Relaxed surfaces of RbRhPt2Se6 (P-31m)

Miller indices refer to the conventional cell with roughly a = 6.4 Å, c = 8.0 Å. A slab's termination, or an adsorbate's site, needn't be the most stable one. Unless it was free, the lattice is the bulk crystal's, which may come from another functional.

A (0001) slab (8 Pt, 4 Rb, 4 Rh and 24 Se atoms), relaxed in r2SCAN+rVV10:
40
Lattice="6.41 0 0 0 11.1024 0 0 0 31.9523" pbc="T T F"
Rb 0.012 0 8.178
Se 4.249 0 10.634
Se 1.069 1.865 10.643
Se 4.27 3.714 10.628
Se 1.084 5.551 10.633
Se 4.27 7.388 10.628
Se 1.069 9.237 10.643
Rh 6.408 0 11.93
Pt 3.205 1.861 11.939
Pt 6.407 3.711 11.939
Rh 3.203 5.551 11.944
Pt 6.407 7.391 11.939
Pt 3.205 9.242 11.939
Se 2.122 0 13.245
Se 5.334 1.85 13.239
Se 2.142 3.701 13.246
Se 5.352 5.551 13.241
Se 2.142 7.402 13.246
Se 5.334 9.252 13.239
Rb 6.387 0 15.976
Rb 3.228 5.551 15.976
Se 4.263 0 18.712
Se 1.063 1.85 18.706
Se 4.281 3.701 18.714
Se 1.082 5.551 18.707
Se 4.281 7.401 18.714
Se 1.063 9.252 18.706
Rh 0.002 0 20.008
Pt 3.208 1.84 20.013
Pt 0 3.69 20.013
Rh 3.207 5.551 20.022
Pt 0 7.412 20.013
Pt 3.208 9.262 20.013
Se 2.121 0 21.319
Se 5.345 1.837 21.325
Se 2.136 3.686 21.31
Se 5.365 5.551 21.319
Se 2.136 7.416 21.31
Se 5.345 9.266 21.325
Rb 3.193 5.551 23.774

A (2-1-12) slab (10 Pt, 5 Rb, 5 Rh and 30 Se atoms), relaxed in r2SCAN+rVV10:
50
Lattice="10.2716 0 0 0 11.1024 0 0 0 25.9619" pbc="T T F"
Rb 3.017 0 7.963
Se 6.583 0 7.967
Se 6.609 3.705 7.974
Se 9.886 3.685 7.999
Se 6.609 7.398 7.974
Se 9.886 7.417 7.999
Se 9.892 0 8.11
Pt 8.282 1.859 8.093
Rh 8.297 5.551 8.091
Pt 8.282 9.244 8.093
Rb 1.186 5.551 10.331
Se 7.941 5.551 10.428
Rh 6.299 0 10.495
Se 4.591 1.847 10.498
Se 7.922 1.846 10.481
Pt 6.282 3.703 10.483
Se 4.603 5.551 10.501
Pt 6.282 7.399 10.483
Se 4.591 9.255 10.498
Se 7.922 9.256 10.481
Se 2.59 0 12.98
Se 5.953 0 12.982
Rb 9.407 0 12.981
Pt 4.271 1.851 12.981
Se 2.586 3.702 12.979
Se 5.957 3.702 12.983
Rh 4.271 5.551 12.981
Se 2.586 7.401 12.979
Se 5.957 7.401 12.983
Pt 4.271 9.251 12.981
Rh 2.244 0 15.467
Se 0.621 1.846 15.481
Se 3.952 1.847 15.464
Pt 2.261 3.703 15.479
Se 0.602 5.551 15.534
Se 3.94 5.551 15.461
Pt 2.261 7.399 15.479
Se 0.621 9.256 15.481
Se 3.952 9.255 15.464
Rb 7.357 5.551 15.631
Se 8.923 0 17.852
Pt 0.261 1.859 17.869
Rh 0.246 5.551 17.87
Pt 0.261 9.244 17.869
Se 1.96 0 17.995
Rb 5.526 0 17.998
Se 1.934 3.705 17.987
Se 8.929 3.685 17.963
Se 1.934 7.398 17.987
Se 8.929 7.417 17.963

A (11-20) slab (8 Pt, 4 Rb, 4 Rh and 24 Se atoms), relaxed in r2SCAN+rVV10 with the first 14 atoms held:
40
Lattice="8.0261 0 0 0 11.1024 0 0 0 27.6539" pbc="T T F"
Rh 0 0 12.224
Rb 4.013 0 12.224
Pt 0 3.701 12.224
Pt 0 7.402 12.224
Se 6.723 1.852 13.294
Se 6.723 5.551 13.29
Se 6.723 9.25 13.294
Se 1.303 0 14.363
Se 1.303 3.699 14.36
Se 1.303 7.404 14.36
Pt 0 1.85 15.429
Rh 0 5.551 15.429
Rb 4.013 5.551 15.429
Pt 0 9.252 15.429
Se 1.265 3.706 8.066
Se 1.265 7.397 8.066
Se 1.379 0 8.176
Rb 4.041 5.551 8.762
Pt 0.078 1.846 9.111
Rh 0.06 5.551 9.106
Pt 0.078 9.256 9.111
Se 6.694 0 10.052
Se 6.69 3.686 10.073
Se 6.69 7.417 10.073
Se 1.263 5.551 11.142
Se 1.278 1.837 11.206
Se 1.278 9.266 11.206
Se 6.748 3.715 16.448
Se 6.748 7.388 16.448
Se 6.764 0 16.512
Se 1.337 1.865 17.581
Se 1.332 5.551 17.602
Se 1.337 9.237 17.581
Rh 7.966 0 18.548
Pt 7.949 3.705 18.543
Pt 7.949 7.397 18.543
Rb 3.985 0 18.892
Se 6.647 5.551 19.478
Se 6.761 1.845 19.588
Se 6.761 9.257 19.588

A (11-22) slab (10 Pt, 5 Rb, 5 Rh and 30 Se atoms), relaxed in r2SCAN+rVV10 with the first 20 atoms held:
50
Lattice="10.2716 0 0 0 11.1024 0 0 0 30.0708" pbc="T T F"
Rb 7.136 0 12.959
Pt 2 1.85 12.959
Rh 2 5.551 12.959
Pt 2 9.252 12.959
Se 4.351 1.852 13.814
Se 4.353 5.551 13.817
Se 4.351 9.25 13.814
Se 1.647 0 14.605
Se 1.649 3.699 14.608
Se 1.649 7.404 14.608
Rh 4 0 15.463
Pt 4 3.701 15.463
Rb 9.136 5.551 15.463
Pt 4 7.402 15.463
Se 6.353 0 16.321
Se 6.351 3.699 16.318
Se 6.351 7.404 16.318
Se 3.649 1.852 17.112
Se 3.647 5.551 17.109
Se 3.649 9.25 17.112
Rb 2.386 0 7.901
Se 10.131 1.848 8.942
Se 9.941 5.551 8.934
Se 10.131 9.254 8.942
Rh 10.214 0 10.535
Pt 10.153 3.714 10.519
Pt 10.153 7.388 10.519
Rb 6.748 5.551 11.023
Se 2.224 0 11.306
Se 2.285 3.712 11.321
Se 2.285 7.39 11.321
Se 9.883 1.868 12.177
Se 9.878 5.551 12.187
Se 9.883 9.235 12.177
Pt 6.001 1.852 17.978
Rh 5.993 5.551 17.984
Pt 6.001 9.251 17.978
Rb 0.862 0 18.084
Se 8.375 1.875 18.801
Se 8.396 5.551 18.823
Se 8.375 9.228 18.801
Se 5.673 0 19.612
Se 5.639 3.727 19.58
Se 5.639 7.375 19.58
Rh 7.899 0 20.445
Pt 7.918 3.704 20.453
Pt 7.918 7.398 20.453
Se 7.696 1.832 21.984
Se 7.653 5.551 22.015
Se 7.696 9.27 21.984

A (2-1-11) slab (16 Pt, 8 Rb, 8 Rh and 48 Se atoms), relaxed in r2SCAN+rVV10 with the first 38 atoms held:
80
Lattice="10.2716 0 0 1.7287 18.6827 0 0 0 27.8058" pbc="T T F"
Se 0.353 1.975 11.905
Se 2.351 5.087 11.908
Se 4.351 8.199 11.905
Se 6.353 11.316 11.905
Se 8.351 14.429 11.908
Se 10.351 17.54 11.905
Rh 8.272 1.285 12.415
Pt 10.272 4.398 12.415
Pt 2 7.512 12.415
Rh 4 10.626 12.415
Pt 6 13.74 12.415
Pt 8 16.854 12.415
Se 5.918 0.595 12.925
Se 7.92 3.712 12.925
Se 9.921 6.823 12.921
Se 1.647 9.936 12.925
Se 3.649 13.053 12.925
Se 5.649 16.165 12.921
Rb 7.136 8.612 13.903
Rb 2.864 17.953 13.903
Se 8.623 1.059 14.885
Se 10.623 4.171 14.881
Se 2.353 7.288 14.881
Se 4.351 10.401 14.885
Se 6.351 13.512 14.881
Se 8.354 16.629 14.881
Pt 6.272 0.37 15.391
Pt 8.272 3.484 15.391
Rh 10.272 6.598 15.391
Pt 2 9.711 15.391
Pt 4 12.825 15.391
Rh 6 15.939 15.391
Se 5.92 2.795 15.898
Se 7.918 5.908 15.901
Se 9.921 9.025 15.901
Se 1.649 12.136 15.898
Se 3.647 15.249 15.901
Se 5.649 18.366 15.901
Se 1.852 18.619 8.552
Se 4.275 6.038 8.927
Se 8.305 12.262 8.935
Se 2.299 2.893 8.992
Se 10.348 15.38 8.992
Se 6.348 9.103 9.072
Pt 10.292 2.197 9.49
Pt 4.047 8.38 9.524
Pt 6.065 11.48 9.518
Pt 10.053 17.764 9.487
Rh 2.052 5.26 9.564
Rh 8.092 14.614 9.558
Rb 4.423 16.976 9.576
Se 7.916 1.517 9.904
Se 9.933 4.621 9.939
Se 1.655 7.714 9.913
Se 3.676 10.831 9.91
Se 5.696 13.927 9.9
Se 7.712 17.068 9.925
Rb 5.214 3.364 10.715
Rb 11.134 12.538 10.702
Rb 3.058 4.519 17.091
Rb 9.138 14.028 17.104
Se 6.617 0.168 17.893
Se 8.61 3.262 17.866
Se 10.628 6.365 17.902
Se 2.288 9.497 17.88
Se 4.305 12.638 17.906
Se 6.324 15.734 17.896
Rh 6.219 2.623 18.241
Rb 5.577 9.589 18.23
Rh 1.908 11.951 18.248
Pt 8.251 5.686 18.316
Pt 10.219 8.801 18.319
Pt 3.935 15.085 18.288
Pt 5.953 18.185 18.282
Se 3.652 17.462 18.734
Se 5.973 4.989 18.814
Se 9.924 11.185 18.814
Se 3.997 1.844 18.879
Se 1.695 14.303 18.871
Se 8.148 7.946 19.253

A (22-41) slab (14 Pt, 7 Rb, 7 Rh and 42 Se atoms), relaxed in r2SCAN+rVV10 with the first 29 atoms held:
70
Lattice="11.1024 0 0 -5.5512 16.3691 0 0 0 27.9369" pbc="T T F"
Se -1.852 8.057 12.13
Se 1.852 8.057 12.13
Se 5.551 8.056 12.126
Rh 0 1.255 12.397
Pt 3.701 1.255 12.397
Pt 7.402 1.255 12.397
Se 0 10.823 12.668
Se 3.699 10.822 12.664
Se 7.404 10.822 12.664
Rb 5.551 13.689 13.183
Se 1.852 0.186 13.701
Se 5.551 0.186 13.698
Se 9.25 0.186 13.701
Pt -1.85 9.753 13.968
Pt 1.85 9.753 13.968
Rh 5.551 9.753 13.968
Se 0 2.952 14.239
Se 3.699 2.951 14.236
Se 7.404 2.951 14.236
Rb 5.551 5.818 14.754
Se 0 8.684 15.269
Se 3.699 8.685 15.272
Se 7.404 8.685 15.272
Pt 1.85 1.883 15.54
Rh 5.551 1.883 15.54
Pt 9.252 1.883 15.54
Se -1.852 11.45 15.807
Se 1.852 11.45 15.807
Se 5.551 11.45 15.811
Se 3.708 2.248 8.273
Se 7.395 2.247 8.273
Se 0 2.284 8.308
Rb 5.553 5.225 9.14
Pt 1.851 1.026 9.319
Rh 5.551 1.023 9.309
Pt 9.251 1.026 9.319
Se 5.551 9.842 9.409
Se -1.837 10.004 9.506
Se 1.837 10.005 9.507
Rb 0 13.012 9.891
Se 5.551 16.042 10.366
Se -1.858 16.054 10.384
Se 1.858 16.054 10.384
Rb 0.001 5.368 10.608
Pt 3.705 9.151 10.834
Pt 7.398 9.151 10.834
Rh 0 9.232 10.881
Se 5.551 2.391 11.207
Se 1.829 2.426 11.266
Se 9.273 2.426 11.265
Se 3.73 0.779 16.743
Se 7.372 0.779 16.743
Se 0 0.805 16.805
Rh 0 10.271 17.05
Pt 3.705 10.32 17.076
Pt 7.398 10.32 17.076
Se 1.867 3.572 17.429
Se 9.235 3.572 17.429
Se 5.551 3.582 17.456
Rb 0 14.177 17.725
Rb 0 6.51 18.143
Se 5.551 9.43 18.389
Se -1.84 9.46 18.403
Se 1.839 9.461 18.403
Rh 0 2.328 18.607
Pt 3.696 2.322 18.605
Pt 7.407 2.322 18.604
Se 5.551 1.158 19.715
Se 1.836 1.298 19.79
Se 9.266 1.298 19.79

A (2-1-11) slab (8 Pt, 4 Rb, 4 Rh and 24 Se atoms), relaxed in r2SCAN+rVV10 with the first 16 atoms held:
40
Lattice="10.2716 0 0 4.2715 9.3414 0 0 0 26.8274" pbc="T T F"
Pt 6.272 1.829 11.436
Pt 4.271 4.943 11.436
Rh 12.543 8.057 11.436
Se 3.92 2.518 11.943
Se 12.192 5.63 11.946
Se 10.19 8.747 11.946
Rb 1.136 0.729 12.925
Se 6.625 2.054 13.903
Se 4.623 5.171 13.903
Se 12.894 8.282 13.906
Rh 4.271 2.744 14.413
Pt 12.543 5.857 14.413
Pt 10.543 8.971 14.413
Se 3.92 0.316 14.923
Se 1.918 3.434 14.923
Se 10.192 6.546 14.919
Se 8.529 3.282 8.005
Se 6.532 6.392 8.005
Se 0.319 0.205 8.119
Pt 8.29 0.929 8.559
Rh 6.277 4.032 8.557
Pt 4.292 7.153 8.559
Se 5.893 1.58 8.946
Se 3.887 4.702 8.946
Se 12.185 7.827 8.943
Rb 9.425 6.054 9.707
Se 8.59 1.111 10.945
Se 6.591 4.234 10.888
Se 4.583 7.35 10.945
Rb 7.38 4.74 16.068
Se 4.617 2.966 16.931
Se 12.839 6.039 16.911
Se 10.831 9.165 16.911
Rb 14.129 9.075 17.199
Rh 10.449 6.712 17.27
Pt 4.223 0.525 17.351
Pt 2.234 3.622 17.351
Se 10.225 4.346 17.875
Se 8.205 7.492 17.875
Se 2.137 1.373 18.271

A (11-21) slab (8 Pt, 4 Rb, 4 Rh and 24 Se atoms), relaxed in r2SCAN+rVV10 with the first 13 atoms held:
40
Lattice="10.2716 0 0 -4.2715 9.3414 0 0 0 27.7942" pbc="T T F"
Pt 2 0.915 12.415
Rh 4 4.028 12.415
Pt 6 7.142 12.415
Se 2.314 2.91 13.891
Se 5.686 2.945 13.918
Rb 0.864 6.043 13.903
Se 4.316 6.027 13.891
Se -2.588 6.058 13.914
Se -3.957 9.14 13.888
Se -0.586 9.175 13.914
Pt 4 1.829 15.391
Pt 6 4.943 15.391
Rh -2.271 8.057 15.391
Se 1.826 1.018 8.067
Se 3.823 4.142 8.05
Rb -1.011 7.247 8.107
Se 5.834 7.257 8.067
Pt 2.16 3.019 9.439
Pt 4.153 6.122 9.439
Rh -4.114 9.24 9.455
Se 0.339 2.006 10.835
Se 2.3 5.12 10.809
Se 4.317 8.199 10.835
Se 3.726 2.025 11.015
Rb 7.223 1.958 10.981
Se 5.708 5.111 11.015
Se -2.593 8.263 10.977
Se 2.272 0.71 16.786
Se 4.314 3.826 16.841
Se 6.299 6.98 16.786
Se 5.701 0.727 16.926
Se 7.71 3.854 16.926
Se -0.559 6.957 16.938
Rb 9.225 0.672 18.212
Rh 5.862 2.833 18.319
Pt -2.414 5.938 18.309
Pt -0.404 9.067 18.309
Se -2.216 8.021 19.602
Se 4.188 1.722 19.665
Se 6.176 4.817 19.665

A (21-33) slab (14 Pt, 7 Rb, 7 Rh and 42 Se atoms), relaxed in r2SCAN+rVV10 with the first 36 atoms held:
70
Lattice="10.2716 0 0 2 16.8408 0 0 0 30.1887" pbc="T T F"
Se 11.921 15.254 12.333
Se 4.351 9.647 12.373
Pt 2 2.202 12.628
Rb 7.136 0.372 12.903
Se 4.353 5.989 12.926
Se 1.647 11.596 12.88
Pt 4 15.383 13.178
Se 1.649 7.939 13.433
Se 4.351 2.331 13.473
Rh 4 11.724 13.728
Se 1.649 4.275 13.984
Se 6.351 15.509 14.024
Pt 4 8.064 14.279
Se 1.647 0.617 14.531
Rb 9.136 6.234 14.554
Se 6.353 11.851 14.577
Pt 4 4.404 14.829
Se 6.351 8.193 15.124
Se 3.649 13.801 15.084
Rh 4 0.745 15.379
Se 3.649 10.137 15.635
Se 6.351 4.53 15.675
Pt 6 13.926 15.93
Se 6.353 0.872 16.228
Se 3.647 6.479 16.182
Rb 11.136 12.096 16.205
Pt 6 10.266 16.48
Se 3.649 2.822 16.735
Se 8.351 14.055 16.775
Rh 6 6.607 17.03
Se 8.351 10.391 17.326
Se 5.649 15.999 17.286
Pt 6 2.947 17.581
Se 5.647 12.341 17.833
Rb 0.864 1.117 17.856
Se 8.354 6.734 17.879
Rb 4.749 16.311 7.998
Se 0.359 1.666 8.687
Se 2.097 14.788 9.143
Se 1.439 11.138 9.711
Rb 4.729 7.351 9.949
Pt 10.469 3.677 9.989
Se 1.442 7.472 10.176
Rh 2.074 16.836 10.467
Se 2.483 3.834 10.76
Se 9.99 5.853 10.988
Pt 1.955 13.134 10.979
Se 2.303 0.134 11.293
Pt 1.635 9.497 11.532
Se 4.298 13.313 11.83
Se 9.877 2.038 11.88
Rh 2.004 5.853 12.098
Rb 8.663 10.786 12.079
Pt 7.972 16.128 18.119
Se 8.39 3.085 18.326
Se 5.667 8.658 18.356
Rh 7.942 12.504 18.683
Se 10.363 16.13 18.796
Se 5.653 5.035 18.892
Pt 7.994 8.778 19.223
Se 5.749 1.36 19.496
Pt 7.958 5.099 19.74
Se 7.412 14.521 19.959
Rh 8.06 1.407 20.152
Se 9.972 11.956 20.248
Pt 9.772 14.402 20.435
Se 7.858 10.86 20.602
Se 7.815 7.171 21.03
Se 7.858 3.402 21.484
Se 10.136 16.377 21.715

A (21-33) slab (14 Pt, 7 Rb, 7 Rh and 42 Se atoms), relaxed in r2SCAN+rVV10 with the first 36 atoms held:
70
Lattice="10.2716 0 0 2 16.8408 0 0 0 30.1887" pbc="T T F"
Se 11.921 15.254 12.333
Se 4.351 9.647 12.373
Pt 2 2.202 12.628
Rb 7.136 0.372 12.903
Se 4.353 5.989 12.926
Se 1.647 11.596 12.88
Pt 4 15.383 13.178
Se 1.649 7.939 13.433
Se 4.351 2.331 13.473
Rh 4 11.724 13.728
Se 1.649 4.275 13.984
Se 6.351 15.509 14.024
Pt 4 8.064 14.279
Se 1.647 0.617 14.531
Rb 9.136 6.234 14.554
Se 6.353 11.851 14.577
Pt 4 4.404 14.829
Se 6.351 8.193 15.124
Se 3.649 13.801 15.084
Rh 4 0.745 15.379
Se 3.649 10.137 15.635
Se 6.351 4.53 15.675
Pt 6 13.926 15.93
Se 6.353 0.872 16.228
Se 3.647 6.479 16.182
Rb 11.136 12.096 16.205
Pt 6 10.266 16.48
Se 3.649 2.822 16.735
Se 8.351 14.055 16.775
Rh 6 6.607 17.03
Se 8.351 10.391 17.326
Se 5.649 15.999 17.286
Pt 6 2.947 17.581
Se 5.647 12.341 17.833
Rb 0.864 1.117 17.856
Se 8.354 6.734 17.879
Rb 4.75 16.297 8.005
Se 0.351 1.664 8.691
Se 2.082 14.785 9.142
Se 1.406 11.142 9.717
Pt 10.478 3.683 9.984
Rb 4.74 7.362 9.956
Se 1.448 7.47 10.177
Rh 2.072 16.832 10.468
Se 2.495 3.833 10.758
Se 9.997 5.865 10.979
Pt 1.949 13.134 10.981
Se 2.302 0.133 11.293
Pt 1.608 9.499 11.532
Se 4.292 13.314 11.827
Se 9.876 2.047 11.868
Rh 2.008 5.851 12.099
Rb 8.661 10.738 12.13
Pt 7.98 16.124 18.129
Se 8.384 3.082 18.332
Se 5.669 8.66 18.358
Rh 7.935 12.496 18.675
Se 10.367 16.121 18.838
Se 5.654 5.035 18.893
Pt 8.008 8.783 19.224
Se 5.738 1.362 19.496
Pt 7.959 5.106 19.74
Se 7.417 14.51 19.966
Rh 8.041 1.423 20.168
Se 10 11.992 20.186
Pt 9.765 14.437 20.518
Se 7.901 10.871 20.599
Se 7.834 7.177 21.032
Se 7.827 3.421 21.49
Se 10.098 16.431 21.763

A (21-30) slab (10 Pt, 5 Rb, 5 Rh and 30 Se atoms), relaxed in r2SCAN+rVV10:
50
Lattice="8.0261 0 0 0 16.9592 0 0 0 27.0932" pbc="T T F"
Se 1.097 13.785 8.104
Se 1.09 10.132 8.717
Pt 0.19 15.853 8.882
Se 7.264 1.155 9.1
Rb 3.918 12.024 9.195
Se 0.994 6.434 9.259
Rh 7.976 12.13 9.472
Se 0.994 2.77 9.755
Pt 8.006 8.462 10.127
Se 6.632 14.207 10.06
Pt 7.955 4.807 10.712
Se 6.621 10.457 10.782
Se 1.439 16.158 10.922
Rb 4.118 1.341 11.009
Rh 0.088 1.185 11.503
Se 6.673 6.811 11.452
Se 1.201 12.495 11.453
Pt 8.004 14.539 12.146
Se 6.727 3.174 12.152
Se 1.248 8.901 12.187
Se 1.299 5.282 12.823
Se 6.74 16.595 12.843
Pt 7.976 10.899 12.876
Rh 0 7.268 13.547
Rb 4.013 7.268 13.547
Se 6.648 12.926 13.538
Se 1.378 1.61 13.555
Pt 0.051 3.638 14.217
Se 1.286 14.901 14.25
Se 6.727 9.255 14.27
Se 6.778 5.635 14.906
Se 1.299 11.362 14.941
Pt 0.022 16.957 14.948
Se 6.825 2.041 15.641
Se 1.353 7.725 15.642
Rh 7.938 13.351 15.59
Rb 3.908 13.195 16.085
Se 6.587 15.337 16.171
Se 1.405 4.079 16.311
Pt 0.071 9.729 16.381
Se 1.395 0.329 17.033
Pt 0.02 6.075 16.966
Se 7.032 11.767 17.338
Rh 0.05 2.406 17.621
Se 7.032 8.102 17.834
Rb 4.108 2.512 17.898
Se 0.762 13.381 17.993
Pt 7.836 15.642 18.211
Se 6.936 4.405 18.376
Se 6.93 0.751 18.989

A (11-22) slab (10 Pt, 5 Rb, 5 Rh and 30 Se atoms), relaxed in r2SCAN+rVV10:
50
Lattice="10.2716 0 0 0 11.1024 0 0 0 29.2156" pbc="T T F"
Se 2.36 0 8.054
Se 2.378 3.717 8.092
Se 2.378 7.385 8.092
Rb 7.138 0 9.501
Pt 2.067 1.855 9.624
Rh 2.079 5.551 9.646
Pt 2.067 9.247 9.624
Se 4.331 1.829 10.513
Se 4.302 5.551 10.464
Se 4.331 9.273 10.513
Se 1.559 0 11.253
Se 1.613 3.679 11.278
Se 1.613 7.424 11.278
Rh 3.969 0 12.109
Pt 3.989 3.705 12.11
Pt 3.989 7.397 12.11
Rb 9.227 5.551 12.18
Se 6.337 0 12.953
Se 6.357 3.7 12.961
Se 6.357 7.402 12.961
Se 3.647 5.551 13.749
Se 3.637 1.857 13.782
Se 3.637 9.246 13.782
Rb 0.864 0 14.608
Pt 6 1.851 14.608
Rh 6 5.551 14.608
Pt 6 9.251 14.608
Se 8.364 1.857 15.433
Se 8.364 9.246 15.433
Se 8.353 5.551 15.466
Se 5.664 0 16.263
Se 5.644 3.7 16.255
Se 5.644 7.402 16.255
Rb 2.773 5.551 17.035
Rh 8.031 0 17.106
Pt 8.011 3.705 17.106
Pt 8.011 7.397 17.106
Se 0.116 3.679 17.938
Se 0.116 7.424 17.938
Se 0.17 0 17.962
Se 7.669 1.829 18.702
Se 7.669 9.273 18.702
Se 7.698 5.551 18.752
Pt 9.934 1.855 19.592
Rh 9.921 5.551 19.57
Pt 9.934 9.247 19.592
Rb 4.862 0 19.714
Se 9.622 3.717 21.124
Se 9.622 7.385 21.124
Se 9.64 0 21.161
